Relaxed structures: R-3m Sb(0001) on Pm-3m NbRh3(110)

5 cells of Sb(0001) on 4 of NbRh3(110), with [10-10] along [001]; the film is strained by +2.9% and +0.9% in the plane and −2.6% along its normal. The learned potential PET-MAD placed the film on the substrate, for up to three pairs of terminations. DFT then relaxed up to 6 Å on each side of the interface, with the rest of the substrate held and the rest of the film rigid, and the same atoms of each slab alone.

The interface (Nb20Rh60Sb40), relaxed in r2SCAN+rVV10:
120
Lattice="-7.7194 0 0 -3.8597 -10.9168 0 0 0 40.32" pbc="T T F"
Rh -9.643 -6.435 6.66
Rh -5.784 -6.435 6.66
Rh -5.784 -0.976 6.66
Rh -1.924 -0.976 6.66
Nb -7.72 -10.843 7.889
Nb -3.86 -10.843 7.889
Rh -7.719 -8.163 7.9
Rh -3.86 -8.163 7.9
Nb -7.72 -5.385 7.889
Nb -3.86 -5.385 7.889
Rh -7.719 -2.705 7.9
Rh -3.859 -2.705 7.9
Rh -9.65 -9.525 9.209
Rh -5.79 -9.525 9.209
Rh -9.648 -6.816 9.221
Rh -5.788 -6.816 9.221
Rh -5.79 -4.066 9.209
Rh -1.931 -4.066 9.209
Rh -5.788 -1.357 9.221
Rh -1.929 -1.357 9.221
Nb -7.721 -8.186 10.539
Nb -3.861 -8.186 10.539
Nb -7.721 -2.728 10.539
Nb -3.861 -2.728 10.539
Rh -7.719 -10.914 10.57
Rh -3.86 -10.914 10.57
Rh -7.719 -5.455 10.57
Rh -3.86 -5.455 10.57
Rh -9.649 -9.56 11.935
Rh -5.789 -9.56 11.935
Rh -9.65 -6.827 11.928
Rh -5.79 -6.827 11.928
Rh -5.789 -4.102 11.935
Rh -1.929 -4.102 11.935
Rh -5.79 -1.369 11.928
Rh -1.93 -1.369 11.928
Rh -7.719 -8.188 13.28
Rh -3.86 -8.188 13.28
Nb -7.719 -5.458 13.28
Nb -3.86 -5.458 13.28
Rh -7.719 -2.729 13.28
Rh -3.86 -2.729 13.28
Nb -3.86 0 13.28
Nb 0 0 13.28
Rh -9.651 -9.544 14.649
Rh -5.786 -4.085 14.649
Rh -1.928 -4.085 14.648
Rh -5.8 -1.352 14.645
Rh -1.932 -1.35 14.647
Rh -5.783 -9.539 14.653
Rh -9.655 -6.812 14.653
Rh -5.795 -6.812 14.654
Rh -7.72 -10.904 16.012
Rh -3.866 -10.894 16.033
Nb -7.723 -8.178 16.002
Nb -3.862 -8.171 16.005
Rh -7.726 -5.446 16.03
Rh -3.857 -5.441 16.029
Nb -7.723 -2.714 16
Nb -3.858 -2.72 15.994
Rh -9.656 -9.514 17.377
Rh -5.789 -9.517 17.39
Rh -9.651 -6.784 17.422
Rh -5.794 -6.79 17.42
Rh -5.793 -4.058 17.361
Rh -1.925 -4.065 17.388
Rh -5.791 -1.329 17.398
Rh -1.93 -1.337 17.412
Nb -7.717 -10.893 18.59
Nb -7.706 -5.452 18.632
Nb -3.88 -5.461 18.616
Nb -0.009 -0.013 18.646
Rh -3.866 -2.698 18.741
Rh -7.724 -8.14 18.773
Rh -3.865 -8.141 18.787
Rh -7.703 -2.696 18.791
Rh -1.982 -1.172 20.102
Rh -5.745 -1.099 20.089
Rh -5.798 -6.584 20.161
Rh -9.658 -6.535 20.151
Sb -1.942 -3.799 20.232
Sb -9.648 -9.207 20.266
Sb -5.809 -9.235 20.296
Sb -5.768 -3.774 20.265
Sb -7.729 -1.016 21.799
Sb -3.841 -0.417 21.837
Sb -7.744 -6.436 21.975
Sb -3.891 -6.401 21.992
Sb -3.446 -9.19 22.868
Sb -7.194 -3.704 22.919
Sb -5.556 -9.799 24.921
Sb -9.409 -7.653 24.875
Sb -5.547 -5.419 24.893
Sb -1.685 -3.267 24.92
Sb -5.555 -1.076 24.893
Sb -8.147 -9.81 26.402
Sb -4.288 -7.626 26.402
Sb -8.147 -5.443 26.402
Sb -4.288 -3.26 26.402
Sb -0.428 -1.076 26.402
Sb -10.72 -9.81 28.606
Sb -6.861 -7.626 28.606
Sb -3.001 -5.443 28.606
Sb -6.861 -3.26 28.606
Sb -3.001 -1.076 28.606
Sb -5.564 -9.813 30.058
Sb -9.424 -7.629 30.058
Sb -5.564 -5.446 30.058
Sb -1.704 -3.262 30.058
Sb -5.564 -1.079 30.058
Sb -8.108 -9.807 32.341
Sb -4.248 -7.624 32.341
Sb -8.108 -5.44 32.341
Sb -4.248 -3.257 32.341
Sb -0.388 -1.074 32.341
Sb -10.665 -9.809 33.802
Sb -6.805 -7.626 33.802
Sb -2.945 -5.443 33.802
Sb -6.805 -3.259 33.802
Sb -2.945 -1.076 33.802

The strained slab of R-3m Sb(0001) alone (Sb40), relaxed in r2SCAN+rVV10:
40
Lattice="-7.7194 0 0 -3.8597 -10.9168 0 0 0 25.92" pbc="T T F"
Sb -8.327 -9.639 6.643
Sb -4.467 -7.455 6.643
Sb -8.327 -5.272 6.643
Sb -4.467 -3.088 6.643
Sb -0.607 -0.905 6.643
Sb -10.9 -9.633 8.134
Sb -7.041 -7.45 8.134
Sb -3.181 -5.267 8.134
Sb -7.041 -3.083 8.134
Sb -3.181 -0.9 8.134
Sb -5.729 -9.637 10.39
Sb -9.589 -7.454 10.39
Sb -5.729 -5.27 10.39
Sb -1.869 -3.087 10.39
Sb -5.729 -0.903 10.39
Sb -8.3 -9.633 11.865
Sb -4.44 -7.449 11.865
Sb -8.3 -5.266 11.865
Sb -4.44 -3.083 11.865
Sb -0.581 -0.899 11.865
Sb -10.873 -9.633 14.069
Sb -7.013 -7.449 14.069
Sb -3.154 -5.266 14.069
Sb -7.013 -3.083 14.069
Sb -3.154 -0.899 14.069
Sb -5.717 -9.635 15.521
Sb -9.576 -7.452 15.521
Sb -5.717 -5.269 15.521
Sb -1.857 -3.085 15.521
Sb -5.717 -0.902 15.521
Sb -8.26 -9.63 17.804
Sb -4.401 -7.447 17.804
Sb -8.26 -5.263 17.804
Sb -4.401 -3.08 17.804
Sb -0.541 -0.896 17.804
Sb -10.817 -9.632 19.265
Sb -6.957 -7.449 19.265
Sb -3.098 -5.265 19.265
Sb -6.957 -3.082 19.265
Sb -3.098 -0.899 19.265

The interface (Nb20Rh60Sb40), relaxed in r2SCAN+rVV10:
120
Lattice="-7.7194 0 0 -3.8597 -10.9168 0 0 0 40.32" pbc="T T F"
Nb -7.72 -8.191 7.237
Nb -3.86 -8.191 7.237
Rh -7.721 -5.466 7.156
Rh -3.861 -5.466 7.156
Nb -7.72 -2.732 7.237
Nb -3.86 -2.732 7.237
Rh -7.721 -0.008 7.156
Rh -3.861 -0.008 7.156
Rh -9.649 -9.542 8.335
Rh -5.789 -9.542 8.335
Rh -9.651 -6.844 8.335
Rh -5.791 -6.844 8.335
Rh -5.789 -4.083 8.335
Rh -1.93 -4.083 8.335
Rh -5.791 -1.385 8.335
Rh -1.931 -1.385 8.335
Rh -7.72 -8.192 9.754
Rh -3.86 -8.192 9.754
Nb -7.72 -5.458 9.763
Nb -3.861 -5.458 9.763
Rh -7.72 -2.733 9.754
Rh -3.86 -2.733 9.754
Nb -3.861 0 9.763
Nb -0.001 0 9.763
Rh -9.649 -9.556 11.128
Rh -5.79 -9.556 11.128
Rh -9.649 -6.825 11.129
Rh -5.789 -6.825 11.129
Rh -5.79 -4.097 11.128
Rh -1.93 -4.097 11.128
Rh -5.789 -1.366 11.129
Rh -1.929 -1.366 11.129
Nb -7.719 -8.188 12.493
Nb -3.86 -8.188 12.493
Rh -7.719 -5.458 12.493
Rh -3.86 -5.458 12.493
Nb -7.719 -2.729 12.493
Nb -3.86 -2.729 12.493
Rh -3.86 0 12.493
Rh 0 0 12.493
Rh -9.649 -9.552 13.858
Rh -5.789 -9.552 13.858
Rh -9.649 -6.823 13.858
Rh -5.79 -6.823 13.858
Rh -5.789 -4.094 13.858
Rh -1.93 -4.094 13.858
Rh -5.789 -1.365 13.858
Rh -1.93 -1.365 13.858
Nb -3.862 -10.913 15.207
Rh -7.714 -8.186 15.183
Rh -3.86 -8.188 15.249
Nb -3.862 -5.463 15.208
Rh -7.723 -2.733 15.215
Rh -3.864 -2.726 15.213
Nb -7.718 -10.911 15.263
Nb -7.716 -5.463 15.261
Rh -9.654 -9.552 16.568
Rh -5.779 -9.552 16.568
Rh -9.658 -6.819 16.561
Rh -5.784 -6.823 16.573
Rh -5.783 -4.089 16.591
Rh -1.944 -4.088 16.604
Rh -5.809 -1.366 16.607
Rh -1.929 -1.371 16.593
Nb -7.703 -8.189 17.799
Nb -7.723 -2.741 17.845
Nb -3.866 -2.719 17.842
Rh -3.866 -10.893 17.878
Rh -3.859 -5.479 17.874
Rh -7.729 -5.424 17.906
Rh -3.871 -0.032 17.908
Nb -3.82 -8.186 18.009
Rh -5.861 -9.58 19.264
Rh -9.519 -9.513 19.305
Rh -9.508 -6.859 19.295
Rh -5.861 -6.794 19.272
Rh -5.769 -4.109 19.359
Rh -2.071 -4.126 19.387
Rh -5.927 -1.334 19.387
Rh -1.907 -1.35 19.369
Sb -3.783 -10.48 20.607
Sb -3.776 -5.902 20.606
Sb -7.486 -8.186 20.736
Sb -7.811 -3.042 20.687
Sb -3.952 -2.423 20.685
Sb -6.393 -10.886 21.715
Sb -6.374 -5.485 21.715
Sb -10.065 -8.182 21.816
Sb -2.383 -4.077 22.432
Sb -6.229 -1.379 22.429
Sb -4.976 -3.806 24.316
Sb -1.118 -1.635 24.307
Sb -8.819 -10.328 24.372
Sb -4.965 -8.18 24.364
Sb -8.812 -6.031 24.37
Sb -11.379 -10.361 25.846
Sb -7.52 -8.178 25.846
Sb -3.66 -5.994 25.846
Sb -7.52 -3.811 25.846
Sb -3.66 -1.627 25.846
Sb -6.233 -10.361 28.05
Sb -10.093 -8.178 28.05
Sb -6.233 -5.994 28.05
Sb -2.373 -3.811 28.05
Sb -6.233 -1.627 28.05
Sb -8.796 -10.364 29.502
Sb -4.936 -8.18 29.502
Sb -8.796 -5.997 29.502
Sb -4.936 -3.814 29.502
Sb -1.076 -1.63 29.502
Sb -11.34 -10.358 31.785
Sb -7.48 -8.175 31.785
Sb -3.62 -5.992 31.785
Sb -7.48 -3.808 31.785
Sb -3.62 -1.625 31.785
Sb -6.177 -10.36 33.246
Sb -10.037 -8.177 33.246
Sb -6.177 -5.994 33.246
Sb -2.317 -3.81 33.246
Sb -6.177 -1.627 33.246

The interface (Nb20Rh60Sb40), relaxed in r2SCAN+rVV10:
120
Lattice="-7.7194 0 0 -3.8597 -10.9168 0 0 0 40.32" pbc="T T F"
Rh -9.648 -9.581 7.039
Rh -5.788 -9.581 7.039
Rh -9.646 -6.802 7.04
Rh -5.787 -6.802 7.04
Rh -5.788 -4.123 7.039
Rh -1.929 -4.123 7.039
Rh -5.786 -1.343 7.04
Rh -1.927 -1.343 7.04
Nb -7.719 -10.915 8.224
Nb -3.859 -10.915 8.224
Nb -7.719 -5.457 8.224
Nb -3.859 -5.457 8.224
Rh -7.719 -8.187 8.329
Rh -3.859 -8.187 8.329
Rh -7.719 -2.729 8.329
Rh -3.859 -2.729 8.329
Rh -9.649 -9.554 9.654
Rh -5.789 -9.554 9.654
Rh -9.65 -6.822 9.655
Rh -5.79 -6.822 9.655
Rh -5.789 -4.096 9.654
Rh -1.929 -4.096 9.654
Rh -5.79 -1.363 9.655
Rh -1.93 -1.363 9.655
Nb -7.719 -8.185 10.981
Nb -3.86 -8.185 10.981
Rh -7.719 -5.458 11.015
Rh -3.859 -5.458 11.015
Nb -7.719 -2.727 10.981
Nb -3.86 -2.727 10.981
Rh -3.859 0 11.015
Rh 0 0 11.015
Rh -9.649 -9.552 12.353
Rh -5.789 -9.552 12.353
Rh -9.649 -6.823 12.353
Rh -5.79 -6.823 12.353
Rh -5.789 -4.094 12.353
Rh -1.93 -4.094 12.353
Rh -5.789 -1.365 12.353
Rh -1.93 -1.365 12.353
Rh -7.719 -8.188 13.717
Rh -3.86 -8.188 13.717
Nb -7.719 -5.458 13.717
Nb -3.86 -5.458 13.717
Rh -7.719 -2.729 13.717
Rh -3.86 -2.729 13.717
Nb -3.86 0 13.717
Nb 0 0 13.717
Rh -9.638 -9.544 15.087
Rh -5.786 -9.545 15.094
Rh -9.651 -6.819 15.094
Rh -5.792 -6.816 15.087
Rh -5.792 -4.092 15.092
Rh -1.929 -4.092 15.09
Rh -5.796 -1.357 15.069
Rh -1.924 -1.351 15.082
Rh -11.569 -10.896 16.432
Nb -7.692 -8.186 16.42
Nb -3.876 -8.189 16.447
Nb -7.733 -2.716 16.413
Nb -3.849 -2.712 16.403
Rh -3.862 -0.001 16.441
Rh -7.723 -5.465 16.475
Rh -3.857 -5.451 16.476
Rh -5.787 -9.572 17.822
Rh -5.789 -6.803 17.818
Rh -5.821 -4.104 17.841
Rh -1.895 -4.08 17.843
Rh -5.803 -1.38 17.788
Rh -1.912 -1.323 17.836
Rh -9.62 -9.512 17.855
Rh -9.63 -6.822 17.889
Nb -3.783 -5.476 19
Nb -7.574 -0.022 19.046
Rh -3.84 -2.682 19.088
Nb -3.989 -0.064 19.102
Rh -7.636 -8.173 19.211
Rh -3.909 -8.199 19.225
Nb -7.807 -5.463 19.186
Rh -7.788 -2.681 19.248
Sb -5.758 -3.404 20.532
Sb -5.816 -9.829 20.646
Sb -5.69 -6.707 20.708
Sb -2.064 -3.55 20.734
Sb -9.65 -8.468 20.809
Sb -7.834 -1.258 21.672
Sb -5.13 -0.23 21.759
Sb -8.702 -5.915 21.993
Sb -4.656 -8.399 22.891
Sb -4.598 -4.254 22.957
Sb -7.118 -8.42 24.626
Sb -7.108 -4.073 24.571
Sb -3.433 -1.921 24.619
Sb -11.116 -10.565 24.751
Sb -3.335 -6.249 24.781
Sb -5.945 -10.601 26.193
Sb -9.804 -8.417 26.193
Sb -5.945 -6.234 26.193
Sb -2.085 -4.051 26.193
Sb -5.945 -1.867 26.193
Sb -8.518 -10.601 28.396
Sb -4.658 -8.417 28.396
Sb -8.518 -6.234 28.396
Sb -4.658 -4.051 28.396
Sb -0.798 -1.867 28.396
Sb -11.081 -10.603 29.849
Sb -7.221 -8.42 29.849
Sb -3.361 -6.237 29.849
Sb -7.221 -4.053 29.849
Sb -3.361 -1.87 29.849
Sb -5.905 -10.598 32.131
Sb -9.765 -8.415 32.131
Sb -5.905 -6.231 32.131
Sb -2.045 -4.048 32.131
Sb -5.905 -1.865 32.131
Sb -8.462 -10.6 33.593
Sb -4.602 -8.417 33.593
Sb -8.462 -6.233 33.593
Sb -4.602 -4.05 33.593
Sb -0.742 -1.867 33.593
